Relaxed structures from a DFT study of the coincidence interface of Rh(111) with TiN(001)

They can include metastable forms and reference structures, such as a clean host or a free molecule. Learned potentials proposed many of the starting structures, and made any amorphous part.

A slab (N44Rh58Ti44), relaxed in r2SCAN with the first 22 atoms held:
146
Lattice="-2.6874 9.3093 0 -10.7495 0 0 0 0 28.1495" pbc="T T F"
N 0 0 22.149
Ti -2.077 0.423 22.149
N -4.153 0.846 22.149
Ti -6.23 1.269 22.149
N -8.306 1.693 22.149
Ti -10.383 2.116 22.149
N -1.71 2.539 22.149
Ti -3.787 2.962 22.149
N -5.863 3.385 22.149
Ti -7.94 3.808 22.149
N -10.017 4.231 22.149
Ti -1.344 4.655 22.149
N -3.42 5.078 22.149
Ti -5.497 5.501 22.149
N -7.573 5.924 22.149
Ti -9.65 6.347 22.149
N -11.727 6.77 22.149
Ti -3.054 7.194 22.149
N -5.13 7.617 22.149
Ti -7.207 8.04 22.149
N -9.284 8.463 22.149
Ti -11.36 8.886 22.149
Rh -8.028 0.798 7.431
Rh -9.372 3.135 7.447
Rh -10.702 0.798 7.508
Rh -5.298 0.786 7.468
Rh -2.627 0.794 7.523
Rh -6.647 3.119 7.458
Rh -3.961 3.126 7.502
Rh -1.295 3.135 7.527
Rh -5.302 5.447 7.485
Rh -10.708 5.455 7.456
Rh -8.012 5.455 7.463
Rh -2.636 5.458 7.545
Rh -12.052 7.777 7.499
Rh -9.364 7.771 7.45
Rh -6.653 7.767 7.501
Rh -3.982 7.782 7.537
Rh -8.031 2.347 9.546
Rh -9.344 0.008 9.632
Rh -6.676 0.003 9.565
Rh -3.986 0.017 9.645
Rh -10.683 2.359 9.645
Rh -5.316 2.358 9.619
Rh -9.375 4.72 9.622
Rh -6.668 4.698 9.61
Rh -10.669 6.953 9.643
Rh -8.056 6.983 9.636
Rh -1.279 0.012 9.686
Rh -2.622 2.344 9.679
Rh -12.021 4.679 9.693
Rh -3.975 4.672 9.668
Rh -5.33 6.999 9.66
Rh -2.614 6.999 9.696
Rh -8.019 3.904 11.62
Rh -6.69 1.586 11.658
Rh -10.6 8.463 11.719
Rh -9.278 1.54 11.789
Rh -3.997 1.56 11.834
Rh -1.263 1.598 11.828
Rh -5.339 3.905 11.839
Rh -2.651 3.884 11.826
Rh -6.71 6.245 11.804
Rh -4.018 6.215 11.828
Rh -8.057 8.571 11.754
Rh -5.361 8.554 11.805
Rh -2.606 8.587 11.843
Rh -10.631 3.914 11.851
Rh -11.997 6.242 11.879
Rh -9.941 6.601 13.804
Rh -2.139 0.452 13.996
Rh -6.072 1.055 13.978
Rh -10.433 2.253 13.978
Rh -3.868 2.989 13.995
Rh -7.89 3.768 14.014
Rh -12.069 4.678 13.974
Rh -5.492 5.421 13.986
Rh -2.975 7.2 13.987
Rh -7.077 7.867 13.966
Rh -11.516 9.101 13.958
Ti -0.027 0.011 15.831
Ti -4.137 0.845 15.825
Ti -8.304 1.708 15.796
Ti -1.721 2.547 15.85
Ti -5.869 3.376 15.813
Ti -10.003 4.246 15.784
Ti -7.581 5.905 15.77
Ti -11.732 6.777 15.776
Ti -5.112 7.607 15.841
Ti -9.281 8.455 15.759
Ti -3.419 5.081 15.855
N -9.632 6.336 15.867
N -2.075 0.423 16.001
N -6.233 1.269 15.985
N -10.386 2.123 15.981
N -3.789 2.957 15.997
N -7.94 3.805 16.037
N -12.089 4.66 15.976
N -5.493 5.494 15.991
N -3.052 7.197 15.988
N -7.206 8.027 15.972
N -11.36 8.899 15.964
N -8.308 1.691 17.95
N -10.018 4.24 17.942
N -7.579 5.926 17.94
N -11.719 6.773 17.936
N -9.285 8.456 17.931
N -10.747 0.004 17.954
Ti -2.078 0.422 18.03
N -4.155 0.843 17.956
Ti -6.234 1.26 18.011
Ti -10.378 2.124 18.014
N -1.709 2.543 17.959
Ti -3.792 2.959 18.029
N -5.864 3.382 17.959
Ti -7.942 3.81 18.019
Ti -12.083 4.666 18.015
N -3.42 5.079 17.959
Ti -5.507 5.499 18.02
Ti -9.65 6.353 18.003
Ti -3.045 7.199 18.023
N -5.131 7.614 17.956
Ti -7.215 8.033 18.004
Ti -11.356 8.886 18.001
Ti -10.747 0 20.094
N -2.077 0.423 20.138
Ti -4.155 0.845 20.096
N -6.231 1.267 20.135
Ti -8.306 1.691 20.097
N -10.382 2.118 20.136
Ti -1.71 2.541 20.093
N -3.788 2.962 20.139
Ti -5.865 3.385 20.099
N -7.941 3.809 20.139
Ti -10.015 4.236 20.094
N -12.092 4.657 20.134
Ti -3.419 5.079 20.092
N -5.499 5.501 20.138
Ti -7.578 5.925 20.095
N -9.65 6.348 20.123
Ti -11.721 6.773 20.092
N -3.052 7.194 20.137
Ti -5.132 7.617 20.094
N -7.209 8.039 20.132
Ti -9.286 8.459 20.091
N -11.359 8.886 20.13

A slab (N44Rh59Ti44), relaxed in r2SCAN with the first 22 atoms held:
147
Lattice="-2.6874 9.3093 0 -10.7495 0 0 0 0 28.1495" pbc="T T F"
N 0 0 22.149
Ti -2.077 0.423 22.149
N -4.153 0.846 22.149
Ti -6.23 1.269 22.149
N -8.306 1.693 22.149
Ti -10.383 2.116 22.149
N -1.71 2.539 22.149
Ti -3.787 2.962 22.149
N -5.863 3.385 22.149
Ti -7.94 3.808 22.149
N -10.017 4.231 22.149
Ti -1.344 4.655 22.149
N -3.42 5.078 22.149
Ti -5.497 5.501 22.149
N -7.573 5.924 22.149
Ti -9.65 6.347 22.149
N -11.727 6.77 22.149
Ti -3.054 7.194 22.149
N -5.13 7.617 22.149
Ti -7.207 8.04 22.149
N -9.284 8.463 22.149
Ti -11.36 8.886 22.149
Rh -12.9 8.06 7.349
Rh -8.842 1.087 7.405
Rh -0.809 1.081 7.368
Rh -10.199 3.412 7.387
Rh -7.49 3.413 7.436
Rh -2.148 3.405 7.398
Rh -11.552 5.734 7.363
Rh -8.831 5.736 7.43
Rh -3.488 5.737 7.428
Rh -10.176 8.064 7.418
Rh -6.154 1.084 7.45
Rh -3.495 1.094 7.473
Rh -4.833 3.422 7.479
Rh -6.166 5.75 7.479
Rh -7.502 8.07 7.469
Rh -4.838 8.075 7.456
Rh -10.22 0.286 9.492
Rh -8.847 2.644 9.546
Rh -0.808 2.616 9.517
Rh -10.208 4.967 9.513
Rh -2.138 4.958 9.542
Rh -11.563 7.287 9.491
Rh -7.498 0.321 9.582
Rh -4.82 0.312 9.636
Rh -2.135 0.315 9.598
Rh -6.167 2.638 9.623
Rh -3.477 2.643 9.617
Rh -7.51 4.974 9.615
Rh -4.82 4.967 9.632
Rh -8.844 7.306 9.607
Rh -6.162 7.293 9.644
Rh -3.479 7.291 9.563
Rh -10.198 1.834 11.588
Rh -10.228 6.51 11.624
Rh -11.554 8.832 11.593
Rh -11.51 4.144 11.654
Rh -8.897 4.201 11.714
Rh -2.088 6.495 11.729
Rh -7.537 1.883 11.796
Rh -4.837 1.871 11.792
Rh -2.127 1.888 11.791
Rh -6.198 4.19 11.793
Rh -3.45 4.233 11.778
Rh -7.517 6.517 11.838
Rh -4.79 6.543 11.775
Rh -3.448 8.843 11.766
Rh -8.854 8.856 11.833
Rh -6.154 8.858 11.791
Rh -1.494 4.901 13.939
Rh -3.116 7.331 13.949
Rh -2.027 0.42 13.957
Rh -6.226 1.158 13.97
Rh -10.368 2.149 13.985
Rh -3.733 2.905 13.962
Rh -7.831 3.6 13.954
Rh -5.634 5.49 13.969
Rh -9.581 6.278 13.977
Rh -7.326 8.017 13.975
Rh -11.33 8.901 14
Ti -10.743 0.017 15.8
Ti -4.147 0.837 15.837
Ti -8.314 1.681 15.8
Ti -1.703 2.545 15.779
Ti -5.849 3.372 15.828
Ti -10.019 4.233 15.77
Ti -3.44 5.082 15.797
Ti -7.575 5.917 15.81
Ti -11.73 6.792 15.796
Ti -5.141 7.618 15.825
Ti -9.297 8.455 15.808
N -12.093 4.66 15.949
N -2.075 0.429 15.968
N -6.23 1.262 15.981
N -10.385 2.126 16.021
N -3.783 2.964 15.968
N -7.945 3.803 15.966
N -5.496 5.497 15.977
N -9.655 6.344 16.002
N -3.059 7.206 15.964
N -7.209 8.036 15.981
N -11.363 8.889 16.036
N -4.152 0.846 17.95
N -1.713 2.543 17.942
N -5.864 3.383 17.948
N -10.019 4.234 17.942
N -3.421 5.079 17.94
N -11.732 6.769 17.948
N -5.131 7.618 17.947
N -0.005 0.001 17.953
Ti -2.073 0.43 18.012
Ti -6.231 1.266 18.02
N -8.306 1.695 17.956
Ti -10.386 2.123 18.014
Ti -3.78 2.967 18.008
Ti -7.944 3.806 18.009
Ti -1.346 4.657 17.996
Ti -5.499 5.498 18.012
N -7.575 5.922 17.95
Ti -9.657 6.343 18.012
Ti -3.055 7.195 18.009
Ti -7.211 8.033 18.019
N -9.284 8.462 17.958
Ti -11.365 8.888 18.026
Ti -0.002 0 20.098
N -2.077 0.424 20.133
Ti -4.152 0.847 20.09
N -6.23 1.27 20.136
Ti -8.308 1.696 20.099
N -10.384 2.117 20.137
Ti -1.711 2.542 20.096
N -3.786 2.963 20.131
Ti -5.863 3.385 20.091
N -7.941 3.809 20.133
Ti -10.019 4.232 20.096
N -1.345 4.654 20.128
Ti -3.42 5.078 20.092
N -5.497 5.501 20.132
Ti -7.574 5.923 20.095
N -9.651 6.346 20.135
Ti -11.728 6.767 20.096
N -3.055 7.193 20.132
Ti -5.131 7.616 20.091
N -7.208 8.039 20.135
Ti -9.284 8.463 20.099
N -11.361 8.886 20.142

A slab (N44Rh59Ti44), relaxed in r2SCAN with the first 22 atoms held:
147
Lattice="-2.6874 9.3093 0 -10.7495 0 0 0 0 28.1495" pbc="T T F"
N 0 0 22.149
Ti -2.077 0.423 22.149
N -4.153 0.846 22.149
Ti -6.23 1.269 22.149
N -8.306 1.693 22.149
Ti -10.383 2.116 22.149
N -1.71 2.539 22.149
Ti -3.787 2.962 22.149
N -5.863 3.385 22.149
Ti -7.94 3.808 22.149
N -10.017 4.231 22.149
Ti -1.344 4.655 22.149
N -3.42 5.078 22.149
Ti -5.497 5.501 22.149
N -7.573 5.924 22.149
Ti -9.65 6.347 22.149
N -11.727 6.77 22.149
Ti -3.054 7.194 22.149
N -5.13 7.617 22.149
Ti -7.207 8.04 22.149
N -9.284 8.463 22.149
Ti -11.36 8.886 22.149
Rh -8.74 1.057 7.399
Rh -6.045 1.054 7.443
Rh -0.703 1.052 7.376
Rh -10.097 3.381 7.381
Rh -7.381 3.382 7.43
Rh -2.042 3.376 7.407
Rh -11.447 5.704 7.358
Rh -8.724 5.705 7.426
Rh -3.383 5.71 7.436
Rh -12.796 8.031 7.351
Rh -10.072 8.034 7.412
Rh -3.387 1.064 7.476
Rh -4.723 3.393 7.481
Rh -6.057 5.719 7.475
Rh -7.394 8.039 7.462
Rh -4.732 8.046 7.464
Rh -10.113 0.255 9.496
Rh -11.449 2.59 9.525
Rh -8.744 2.613 9.532
Rh -10.105 4.936 9.506
Rh -2.03 4.931 9.548
Rh -11.457 7.255 9.488
Rh -7.393 0.29 9.57
Rh -4.714 0.282 9.632
Rh -2.028 0.286 9.608
Rh -6.061 2.608 9.618
Rh -3.37 2.612 9.624
Rh -7.403 4.945 9.609
Rh -4.713 4.936 9.636
Rh -8.736 7.276 9.598
Rh -6.056 7.263 9.642
Rh -3.373 7.263 9.575
Rh -10.086 1.802 11.592
Rh -10.117 6.482 11.61
Rh -11.446 8.8 11.589
Rh -11.398 4.117 11.674
Rh -8.791 4.17 11.687
Rh -1.983 6.473 11.741
Rh -4.74 1.838 11.79
Rh -7.438 1.855 11.78
Rh -2.02 1.864 11.799
Rh -6.093 4.158 11.796
Rh -3.342 4.202 11.777
Rh -7.407 6.489 11.836
Rh -4.692 6.506 11.78
Rh -8.753 8.829 11.82
Rh -6.057 8.824 11.793
Rh -3.348 8.819 11.778
Rh -1.488 4.893 13.938
Rh -2.007 0.399 13.959
Rh -6.191 1.139 13.966
Rh -10.392 2.177 13.977
Rh -3.748 2.919 13.965
Rh -7.813 3.59 13.95
Rh -5.639 5.5 13.969
Rh -9.602 6.322 13.984
Rh -3.087 7.301 13.951
Rh -7.297 8.01 13.973
Rh -11.331 8.904 14
Ti -10.74 0.013 15.798
Ti -4.141 0.836 15.837
Ti -8.309 1.68 15.794
Ti -1.705 2.543 15.779
Ti -5.846 3.374 15.821
Ti -10.017 4.235 15.769
Ti -3.437 5.082 15.806
Ti -7.579 5.919 15.804
Ti -11.726 6.791 15.798
Ti -5.136 7.616 15.829
Ti -9.294 8.452 15.806
N -12.09 4.66 15.949
N -2.072 0.428 15.968
N -6.228 1.261 15.978
N -10.383 2.125 16.01
N -3.781 2.961 15.972
N -7.944 3.804 15.963
N -5.496 5.496 15.976
N -9.652 6.343 16.013
N -3.056 7.204 15.966
N -7.208 8.035 15.981
N -11.36 8.889 16.038
N -1.71 2.541 17.942
N -5.863 3.383 17.947
N -10.018 4.232 17.941
N -3.419 5.079 17.941
N -5.129 7.617 17.948
N -0.003 0.001 17.952
Ti -2.071 0.429 18.012
N -4.151 0.845 17.95
Ti -6.229 1.267 18.018
N -8.304 1.695 17.953
Ti -10.383 2.121 18.01
Ti -3.78 2.965 18.009
Ti -7.942 3.806 18.005
Ti -1.344 4.656 17.997
Ti -5.499 5.496 18.013
N -7.573 5.921 17.95
Ti -9.655 6.342 18.015
N -11.73 6.768 17.95
Ti -3.053 7.196 18.012
Ti -7.209 8.033 18.02
N -9.282 8.462 17.958
Ti -11.362 8.888 18.026
Ti -0.001 0.001 20.098
N -2.076 0.424 20.132
Ti -4.151 0.847 20.09
N -6.23 1.27 20.135
Ti -8.307 1.696 20.098
N -10.384 2.117 20.135
Ti -1.709 2.541 20.095
N -3.786 2.962 20.131
Ti -5.862 3.385 20.091
N -7.94 3.808 20.132
Ti -10.018 4.231 20.096
N -1.344 4.654 20.129
Ti -3.42 5.077 20.091
N -5.496 5.5 20.132
Ti -7.573 5.922 20.096
N -9.65 6.346 20.137
Ti -11.727 6.767 20.096
N -3.054 7.193 20.132
Ti -5.131 7.616 20.09
N -7.207 8.039 20.135
Ti -9.283 8.463 20.1
N -11.361 8.886 20.142

A slab (N44Rh60Ti44), relaxed in r2SCAN with the first 22 atoms held:
148
Lattice="-2.6874 9.3093 0 -10.7495 0 0 0 0 28.1495" pbc="T T F"
N 0 0 22.149
Ti -2.077 0.423 22.149
N -4.153 0.846 22.149
Ti -6.23 1.269 22.149
N -8.306 1.693 22.149
Ti -10.383 2.116 22.149
N -1.71 2.539 22.149
Ti -3.787 2.962 22.149
N -5.863 3.385 22.149
Ti -7.94 3.808 22.149
N -10.017 4.231 22.149
Ti -1.344 4.655 22.149
N -3.42 5.078 22.149
Ti -5.497 5.501 22.149
N -7.573 5.924 22.149
Ti -9.65 6.347 22.149
N -11.727 6.77 22.149
Ti -3.054 7.194 22.149
N -5.13 7.617 22.149
Ti -7.207 8.04 22.149
N -9.284 8.463 22.149
Ti -11.36 8.886 22.149
Rh -0.967 1.169 7.325
Rh -13.051 8.14 7.324
Rh -8.986 1.173 7.376
Rh -6.307 1.17 7.419
Rh -3.65 1.184 7.427
Rh -10.347 3.503 7.375
Rh -7.649 3.503 7.41
Rh -4.986 3.509 7.447
Rh -2.299 3.496 7.357
Rh -11.698 5.824 7.358
Rh -8.992 5.819 7.43
Rh -3.65 5.818 7.379
Rh -10.328 8.147 7.409
Rh -4.996 8.156 7.413
Rh -6.323 5.835 7.455
Rh -7.665 8.152 7.457
Rh -10.381 0.377 9.431
Rh -2.303 0.399 9.547
Rh -8.988 2.743 9.521
Rh -0.979 2.711 9.468
Rh -2.297 5.033 9.515
Rh -10.362 5.055 9.539
Rh -11.718 7.359 9.482
Rh -3.637 7.36 9.518
Rh -7.642 0.414 9.552
Rh -4.976 0.398 9.601
Rh -6.315 2.727 9.593
Rh -3.635 2.728 9.587
Rh -4.974 5.049 9.597
Rh -7.666 5.054 9.601
Rh -9.009 7.384 9.605
Rh -6.323 7.37 9.618
Rh -10.349 1.958 11.503
Rh -11.691 8.921 11.532
Rh -11.675 4.215 11.653
Rh -10.393 6.635 11.697
Rh -4.954 6.609 11.748
Rh -2.252 6.555 11.689
Rh -3.654 8.89 11.656
Rh -7.673 1.973 11.78
Rh -4.983 1.962 11.765
Rh -2.287 1.956 11.765
Rh -9.041 4.302 11.759
Rh -6.333 4.276 11.772
Rh -3.613 4.305 11.77
Rh -7.685 6.589 11.804
Rh -9.006 8.938 11.821
Rh -6.327 8.938 11.753
Rh -10.257 0.466 13.553
Rh -2.225 0.333 13.937
Rh -10.555 2.943 13.878
Rh -1.611 4.99 13.95
Rh -3.325 7.294 13.945
Rh -10.833 8.426 13.912
Rh -6.225 1.197 13.969
Rh -3.804 2.918 13.959
Rh -7.816 3.673 13.966
Rh -5.564 5.449 13.974
Rh -9.457 6.022 13.972
Rh -7.351 8.016 13.973
Ti -8.33 1.664 15.744
Ti -1.728 2.558 15.762
Ti -3.466 5.083 15.818
Ti -7.542 5.912 15.841
Ti -11.728 6.779 15.8
Ti -4.156 0.845 15.853
N -10.408 2.157 15.881
Ti -5.86 3.362 15.852
Ti -9.979 4.271 15.886
Ti -5.179 7.604 15.85
Ti -9.233 8.452 15.869
N -11.35 8.859 15.909
Ti -2.743 9.286 15.857
N -2.094 0.442 15.961
N -6.24 1.26 15.982
N -3.794 2.965 15.973
N -7.936 3.788 15.983
N -1.37 4.684 15.958
N -5.503 5.49 15.996
N -9.637 6.333 15.985
N -3.067 7.199 15.961
N -7.204 8.027 15.993
N -8.321 1.683 17.919
N -1.713 2.545 17.93
N -11.732 6.775 17.945
N -0.002 0.008 17.962
Ti -2.081 0.441 18.019
N -4.157 0.847 17.959
Ti -6.246 1.267 18.025
Ti -10.394 2.126 17.991
Ti -3.782 2.963 18.021
N -5.866 3.377 17.96
Ti -7.939 3.784 18.028
N -10.022 4.231 17.97
Ti -1.361 4.662 18.001
N -3.428 5.079 17.954
Ti -5.5 5.491 18.042
N -7.573 5.917 17.966
Ti -9.655 6.345 18.033
Ti -3.057 7.191 18.015
N -5.135 7.618 17.96
Ti -7.205 8.034 18.049
N -9.286 8.459 17.969
Ti -11.362 8.883 18.002
Ti -10.748 0.005 20.085
N -2.077 0.425 20.135
Ti -4.153 0.848 20.092
N -6.234 1.269 20.138
Ti -8.316 1.688 20.092
N -10.385 2.115 20.125
Ti -1.707 2.541 20.095
N -3.787 2.962 20.136
Ti -5.865 3.382 20.095
N -7.943 3.804 20.139
Ti -10.021 4.229 20.091
N -1.345 4.656 20.13
Ti -3.421 5.078 20.097
N -5.498 5.5 20.142
Ti -7.575 5.92 20.099
N -9.652 6.346 20.14
Ti -11.73 6.772 20.095
N -3.054 7.194 20.134
Ti -5.128 7.618 20.095
N -7.208 8.039 20.144
Ti -9.288 8.463 20.094
N -11.364 8.887 20.129

A slab (N44Rh60Ti44), relaxed in r2SCAN with the first 22 atoms held:
148
Lattice="-2.6874 9.3093 0 -10.7495 0 0 0 0 28.1495" pbc="T T F"
N 0 0 22.149
Ti -2.077 0.423 22.149
N -4.153 0.846 22.149
Ti -6.23 1.269 22.149
N -8.306 1.693 22.149
Ti -10.383 2.116 22.149
N -1.71 2.539 22.149
Ti -3.787 2.962 22.149
N -5.863 3.385 22.149
Ti -7.94 3.808 22.149
N -10.017 4.231 22.149
Ti -1.344 4.655 22.149
N -3.42 5.078 22.149
Ti -5.497 5.501 22.149
N -7.573 5.924 22.149
Ti -9.65 6.347 22.149
N -11.727 6.77 22.149
Ti -3.054 7.194 22.149
N -5.13 7.617 22.149
Ti -7.207 8.04 22.149
N -9.284 8.463 22.149
Ti -11.36 8.886 22.149
Rh -0.545 0.938 7.35
Rh -9.945 3.266 7.349
Rh -11.298 5.582 7.316
Rh -12.651 7.92 7.319
Rh -8.595 0.945 7.367
Rh -5.895 0.943 7.403
Rh -3.232 0.95 7.439
Rh -7.238 3.259 7.423
Rh -4.57 3.275 7.449
Rh -1.898 3.26 7.372
Rh -8.574 5.588 7.4
Rh -5.91 5.592 7.449
Rh -3.242 5.597 7.407
Rh -9.92 7.924 7.368
Rh -7.241 7.919 7.411
Rh -4.584 7.934 7.419
Rh -11.317 7.129 9.424
Rh -9.976 0.154 9.462
Rh -7.237 0.185 9.514
Rh -11.293 2.476 9.505
Rh -8.61 2.498 9.531
Rh -9.966 4.801 9.473
Rh -1.885 4.802 9.512
Rh -8.577 7.164 9.543
Rh -3.239 7.15 9.542
Rh -4.563 0.168 9.585
Rh -1.882 0.169 9.579
Rh -5.914 2.495 9.594
Rh -3.222 2.489 9.59
Rh -7.255 4.826 9.597
Rh -4.57 4.811 9.612
Rh -5.91 7.148 9.593
Rh -9.942 6.366 11.523
Rh -11.284 8.709 11.5
Rh -9.925 1.661 11.65
Rh -7.291 1.746 11.748
Rh -11.251 3.999 11.686
Rh -3.202 4.046 11.742
Rh -8.642 4.082 11.686
Rh -1.908 6.332 11.652
Rh -4.578 6.379 11.749
Rh -4.582 1.717 11.768
Rh -1.859 1.746 11.759
Rh -5.932 4.031 11.803
Rh -7.256 6.382 11.814
Rh -8.612 8.726 11.771
Rh -5.921 8.713 11.759
Rh -3.225 8.709 11.761
Rh -11.202 7.213 13.551
Rh -8.841 0.383 13.874
Rh -10.635 2.436 13.946
Rh -1.605 4.742 13.94
Rh -9.092 5.871 13.905
Rh -3.178 7.095 13.934
Rh -2.089 0.38 13.955
Rh -6.092 1.119 13.962
Rh -3.865 2.916 13.971
Rh -7.731 3.466 13.968
Rh -5.63 5.474 13.97
Rh -7.183 7.958 13.965
Ti -9.303 8.429 15.741
Ti -0.015 0.015 15.759
Ti -4.144 0.821 15.848
Ti -1.751 2.542 15.815
Ti -5.828 3.37 15.837
Ti -10.013 4.237 15.795
Ti -3.463 5.063 15.849
Ti -8.266 1.725 15.88
Ti -7.515 5.911 15.869
N -9.633 6.314 15.902
Ti -11.778 6.744 15.854
Ti -5.126 7.612 15.85
N -11.381 8.923 15.881
N -2.08 0.423 15.971
N -6.221 1.245 15.979
N -10.405 2.14 15.956
N -3.788 2.947 15.994
N -7.922 3.788 15.981
N -1.352 4.656 15.958
N -5.489 5.485 15.991
N -3.066 7.207 15.959
N -7.212 8.027 15.979
N -10.749 0.003 17.929
N -10.018 4.233 17.942
N -9.294 8.45 17.917
Ti -2.069 0.422 18.019
N -4.152 0.835 17.958
Ti -6.225 1.242 18.024
N -8.308 1.689 17.967
Ti -10.396 2.12 17.999
N -1.714 2.538 17.952
Ti -3.787 2.949 18.04
N -5.859 3.375 17.964
Ti -7.942 3.802 18.03
Ti -1.343 4.649 18.013
N -3.421 5.076 17.958
Ti -5.491 5.492 18.048
N -7.572 5.917 17.967
Ti -9.648 6.341 17.999
N -11.724 6.775 17.96
Ti -3.054 7.209 18.018
N -5.13 7.615 17.957
Ti -7.219 8.035 18.023
Ti -11.367 8.893 17.989
Ti -10.745 0.001 20.094
N -2.075 0.421 20.135
Ti -4.154 0.842 20.094
N -6.231 1.264 20.138
Ti -8.309 1.688 20.091
N -10.383 2.115 20.129
Ti -1.709 2.537 20.096
N -3.786 2.96 20.141
Ti -5.864 3.38 20.098
N -7.94 3.806 20.138
Ti -10.018 4.232 20.094
N -1.343 4.654 20.133
Ti -3.417 5.078 20.094
N -5.496 5.499 20.144
Ti -7.576 5.923 20.093
N -9.652 6.346 20.128
Ti -11.723 6.774 20.085
N -3.053 7.194 20.134
Ti -5.128 7.617 20.092
N -7.21 8.038 20.137
Ti -9.292 8.456 20.091
N -11.361 8.884 20.124

A slab (N44Rh64Ti44), relaxed in r2SCAN with the first 22 atoms held:
152
Lattice="-2.6874 9.3093 0 -10.7495 0 0 0 0 28.1495" pbc="T T F"
N 0 0 22.149
Ti -2.077 0.423 22.149
N -4.153 0.846 22.149
Ti -6.23 1.269 22.149
N -8.306 1.693 22.149
Ti -10.383 2.116 22.149
N -1.71 2.539 22.149
Ti -3.787 2.962 22.149
N -5.863 3.385 22.149
Ti -7.94 3.808 22.149
N -10.017 4.231 22.149
Ti -1.344 4.655 22.149
N -3.42 5.078 22.149
Ti -5.497 5.501 22.149
N -7.573 5.924 22.149
Ti -9.65 6.347 22.149
N -11.727 6.77 22.149
Ti -3.054 7.194 22.149
N -5.13 7.617 22.149
Ti -7.207 8.04 22.149
N -9.284 8.463 22.149
Ti -11.36 8.886 22.149
Rh -8.917 2.129 6.992
Rh -6.222 2.146 7.039
Rh -3.561 2.147 7.046
Rh -0.881 2.129 6.989
Rh -10.263 4.451 6.991
Rh -7.561 4.467 7.029
Rh -2.226 4.457 7.001
Rh -11.613 6.775 6.985
Rh -8.909 6.793 7.015
Rh -3.564 6.789 7.011
Rh -12.965 9.107 6.982
Rh -10.255 9.117 6.999
Rh -7.572 9.132 7.046
Rh -4.908 9.126 7.031
Rh -4.896 4.476 7.051
Rh -6.231 6.806 7.055
Rh -10.282 1.355 9.1
Rh -7.555 1.36 9.148
Rh -11.634 3.683 9.108
Rh -8.898 3.685 9.136
Rh -10.251 6.01 9.127
Rh -2.231 6.011 9.124
Rh -11.61 8.336 9.108
Rh -4.883 1.363 9.239
Rh -2.231 1.37 9.197
Rh -6.221 3.689 9.216
Rh -3.562 3.697 9.234
Rh -7.559 6.014 9.192
Rh -4.896 6.023 9.239
Rh -8.9 8.34 9.16
Rh -6.234 8.348 9.241
Rh -3.577 8.343 9.154
Rh -8.935 0.592 11.225
Rh -10.278 2.918 11.216
Rh -11.619 5.242 11.231
Rh -6.245 0.557 11.347
Rh -0.862 0.583 11.293
Rh -7.572 2.887 11.348
Rh -8.918 5.228 11.314
Rh -10.269 7.568 11.264
Rh -2.21 7.562 11.253
Rh -3.538 0.61 11.432
Rh -4.9 2.916 11.413
Rh -2.191 2.923 11.374
Rh -6.251 5.227 11.393
Rh -3.514 5.259 11.416
Rh -7.598 7.542 11.375
Rh -4.868 7.59 11.436
Rh -8.964 2.121 13.421
Rh -10.287 4.455 13.387
Rh -11.618 6.802 13.394
Rh -12.949 9.123 13.412
Rh -0.828 2.137 13.489
Rh -6.289 6.778 13.539
Rh -10.318 9.102 13.519
Rh -7.645 9.085 13.549
Rh -4.93 4.475 13.562
Rh -6.271 2.047 13.74
Rh -2.135 4.488 13.699
Rh -8.968 6.762 13.718
Rh -3.573 2.237 13.763
Rh -7.591 4.405 13.762
Rh -3.559 6.826 13.765
Rh -4.935 9.18 13.781
Ti -0.033 0.02 15.744
Ti -8.281 1.64 15.746
Ti -9.967 4.188 15.718
Ti -11.743 6.769 15.728
Ti -4.15 0.788 15.809
Ti -1.738 2.561 15.785
Ti -5.876 3.453 15.831
Ti -3.486 5.072 15.815
Ti -7.536 5.993 15.844
Ti -5.16 7.561 15.827
Ti -9.242 8.47 15.787
N -2.083 0.378 15.907
N -6.23 1.312 15.91
N -3.785 2.91 15.907
N -7.927 3.849 15.898
N -1.37 4.632 15.875
N -9.627 6.375 15.875
N -3.071 7.169 15.89
N -10.38 2.105 15.978
N -11.356 8.893 15.964
N -5.504 5.503 16.058
N -7.2 8.044 16.056
N -8.307 1.697 17.944
N -1.711 2.532 17.941
N -10.02 4.238 17.932
N -11.727 6.765 17.933
N -2.689 9.301 17.946
Ti -2.069 0.404 18.007
N -4.155 0.846 17.957
Ti -6.243 1.293 17.998
Ti -10.382 2.112 17.976
Ti -3.779 2.931 18.004
N -5.867 3.385 17.959
Ti -7.954 3.819 18.003
Ti -1.341 4.649 17.979
N -3.416 5.067 17.952
N -7.584 5.929 17.974
Ti -9.661 6.353 17.989
Ti -3.046 7.186 18.003
N -5.124 7.613 17.975
Ti -7.216 8.057 18.043
N -9.291 8.47 17.953
Ti -11.363 8.887 17.979
Ti -5.494 5.494 18.051
N -2.075 0.424 20.132
Ti -4.153 0.849 20.092
N -6.232 1.268 20.134
Ti -8.31 1.694 20.089
N -10.383 2.116 20.143
Ti -1.707 2.538 20.083
N -3.786 2.962 20.133
Ti -5.867 3.381 20.089
N -7.944 3.807 20.131
Ti -10.02 4.233 20.083
N -12.091 4.653 20.127
Ti -3.413 5.073 20.087
Ti -7.584 5.923 20.095
N -9.655 6.348 20.128
Ti -11.726 6.768 20.082
N -3.05 7.192 20.131
Ti -5.123 7.619 20.097
Ti -9.293 8.467 20.091
N -11.363 8.887 20.14
Ti -13.435 9.308 20.088
N -5.497 5.5 20.162
N -7.208 8.04 20.161
